Relaxed structures: I4/mmm TiH2(112) on I-42d AgGaTe2(110)

4 cells of TiH2(112) on 1 of AgGaTe2(110), with [20-1] along [1-11]; the film is strained by −1.1% and −1.8% in the plane and +1.4% along its normal. The learned potential PET-MAD placed the film on the substrate, for up to three pairs of terminations. DFT then relaxed up to 6 Å on each side of the interface, with the rest of the substrate held and the rest of the film rigid, and the same atoms of each slab alone.

The interface (10 Ag, 10 Ga, 56 H, 20 Te and 28 Ti atoms), relaxed in r2SCAN+rVV10:
124
Lattice="7.5084 0 0 -2.1894 7.1821 0 0 0 46.08" pbc="T T F"
Te -1.161 6.201 6.894
Te 3.776 2.854 7.505
Ga 6.065 3.987 8.042
Ag 3.167 0.155 8.118
Ag -1.96 6.928 9.449
Te 0.125 2.63 9.616
Ga 2.579 3.597 9.708
Te 2.801 6.217 9.816
Te 3.825 2.63 11.84
Ga 3.754 0 11.919
Ag -1.095 3.591 11.919
Te -0.93 6.348 11.998
Te 2.824 6.348 14.074
Ga 0 0 14.153
Te 0.07 2.63 14.232
Ag 2.659 3.591 14.153
Te -1.024 6.221 16.308
Ag 3.754 0 16.387
Ga -1.095 3.591 16.387
Te 3.919 2.757 16.467
Te 0.165 2.757 18.543
Ag 0 0 18.622
Ga 2.659 3.591 18.622
Te 2.73 6.221 18.701
Te 3.825 2.63 20.777
Ga 3.754 0 20.856
Ag -1.095 3.591 20.856
Te -0.93 6.348 20.935
Te 2.873 6.269 22.94
Ag 2.632 3.517 23.099
Ga -2.158 7.147 23.138
Te 0.029 2.597 23.167
Ga 6.22 3.542 25.213
Ag 1.563 7.149 25.159
Te -1.025 6.165 25.333
Te 3.776 2.689 25.451
Te -0.148 2.623 27.424
Te 2.865 6.098 27.476
Ga 2.686 3.363 27.852
Ag -1.823 6.982 28.014
H 2.107 0.048 29.604
H -1.47 5.393 29.635
H 3.493 1.776 29.736
H 4.742 3.606 29.714
Ti 1.622 1.911 29.812
H 0.988 3.684 29.841
H 5.856 0.046 29.886
H -0.29 1.841 29.937
Ti -0.888 3.588 29.944
H 2.288 5.371 29.949
Ti 4.127 5.416 29.936
Ti 1.811 7.146 29.902
Ti -0.787 6.327 31.181
H 0.899 0.941 31.344
Ti 4.102 2.687 31.302
H 4.632 0.892 31.399
Ti 6.526 0.913 31.357
H 2.215 2.697 31.384
H 5.959 2.706 31.409
H -0.245 4.53 31.4
Ti 1.63 4.487 31.373
H 3.523 4.482 31.421
H 1.083 6.299 31.378
H 4.859 6.294 31.386
Ti 3.937 0.01 32.95
H 5.834 0.032 32.942
H -0.359 1.8 32.946
Ti 1.537 1.793 32.944
H 3.422 1.833 32.914
H 0.98 3.612 32.949
H 4.71 3.577 32.926
H -1.422 5.449 32.894
H 2.292 5.384 32.948
H -0.151 7.156 32.89
Ti -0.909 3.619 32.962
Ti 4.197 5.396 32.959
H 0.851 0.936 34.497
H 4.583 0.905 34.495
Ti 6.471 0.921 34.495
H 2.159 2.7 34.495
Ti 4.047 2.716 34.495
H 5.935 2.731 34.497
H -0.266 4.496 34.495
Ti 1.622 4.512 34.495
H 3.511 4.527 34.497
Ti -0.802 6.307 34.495
H 1.086 6.322 34.497
H 4.818 6.291 34.495
H 1.959 0.052 36.044
Ti 3.852 0.082 36.015
H 5.752 0.105 36.047
H -0.466 1.847 36.044
Ti 1.427 1.878 36.015
H 3.328 1.9 36.047
H 4.618 3.643 36.044
Ti -0.997 3.673 36.015
H 0.903 3.696 36.047
H 2.194 5.438 36.044
H -1.521 5.491 36.047
Ti 4.087 5.469 36.015
H 0.703 0.969 37.492
H 4.513 1.043 37.487
H 2.088 2.839 37.487
H 5.787 2.765 37.492
H -0.336 4.634 37.487
H 3.363 4.56 37.492
H 0.938 6.356 37.492
H 4.748 6.43 37.487
Ti 6.362 1.008 37.638
Ti 3.937 2.803 37.638
Ti 1.513 4.599 37.638
Ti -0.912 6.394 37.638
Ti 3.815 0.115 38.817
Ti 1.391 1.911 38.817
Ti -1.034 3.706 38.817
Ti 4.05 5.502 38.817
H 1.949 0.129 39.222
H 5.679 0.099 39.224
H -0.475 1.925 39.222
H 3.255 1.894 39.224
H 0.83 3.69 39.224
H 4.609 3.72 39.222
H -1.594 5.485 39.224
H 2.184 5.516 39.222

The strained slab of I4/mmm TiH2(112) alone (56 H and 28 Ti atoms), relaxed in r2SCAN+rVV10:
84
Lattice="7.5084 0 0 -2.1894 7.1821 0 0 0 23.04" pbc="T T F"
H -0.33 1.781 6.754
H 3.417 1.772 6.754
H 0.992 3.567 6.754
H 4.754 3.577 6.754
H -1.432 5.363 6.754
H 2.329 5.372 6.754
H -0.095 7.168 6.754
H 3.652 7.158 6.754
Ti 1.548 1.772 7.104
Ti -0.876 3.568 7.104
Ti 4.208 5.364 7.104
Ti 1.783 7.159 7.104
Ti 6.486 0.896 8.339
Ti 4.061 2.692 8.339
Ti 1.637 4.487 8.339
Ti -0.788 6.283 8.339
H 0.84 0.876 8.481
H 4.624 0.916 8.481
H 2.2 2.712 8.481
H 5.924 2.671 8.481
H -0.224 4.507 8.481
H 3.5 4.467 8.481
H 1.075 6.262 8.481
H 4.859 6.303 8.481
Ti 3.915 0.02 9.997
H 5.82 0.055 9.966
H -0.411 1.779 9.966
Ti 1.491 1.816 9.997
H 3.396 1.85 9.966
Ti -0.934 3.611 9.997
H 0.971 3.646 9.966
H 4.673 3.575 9.966
H -1.454 5.441 9.966
H 2.248 5.37 9.966
Ti 4.15 5.407 9.997
H -0.176 7.166 9.966
H 4.537 0.927 11.524
Ti 6.425 0.943 11.524
H 0.805 0.958 11.525
H 2.113 2.722 11.524
Ti 4 2.738 11.524
H 5.889 2.753 11.525
H -0.312 4.518 11.524
Ti 1.576 4.534 11.524
H 3.465 4.549 11.525
Ti -0.849 6.329 11.524
H 1.04 6.345 11.525
H 4.772 6.313 11.524
Ti 3.806 0.104 13.043
Ti 1.381 1.9 13.043
Ti -1.043 3.695 13.043
Ti 4.04 5.491 13.043
H 1.912 0.074 13.072
H 5.706 0.127 13.075
H -0.512 1.869 13.072
H 3.281 1.922 13.075
H 0.857 3.718 13.075
H 4.572 3.665 13.072
H -1.568 5.513 13.075
H 2.147 5.461 13.072
H 0.657 0.991 14.521
H 4.467 1.065 14.516
H 5.741 2.787 14.521
H 2.042 2.861 14.516
H 3.317 4.582 14.521
H -0.382 4.656 14.516
H 0.892 6.378 14.521
H 4.702 6.452 14.516
Ti 6.315 1.03 14.666
Ti 3.891 2.825 14.666
Ti 1.466 4.621 14.666
Ti -0.958 6.416 14.666
Ti 3.769 0.137 15.845
Ti 1.345 1.933 15.845
Ti -1.08 3.728 15.845
Ti 4.004 5.524 15.845
H 5.633 0.121 16.253
H 1.903 0.151 16.251
H -0.522 1.947 16.251
H 3.208 1.916 16.253
H 0.784 3.712 16.253
H 4.562 3.742 16.251
H -1.641 5.507 16.253
H 2.138 5.538 16.251
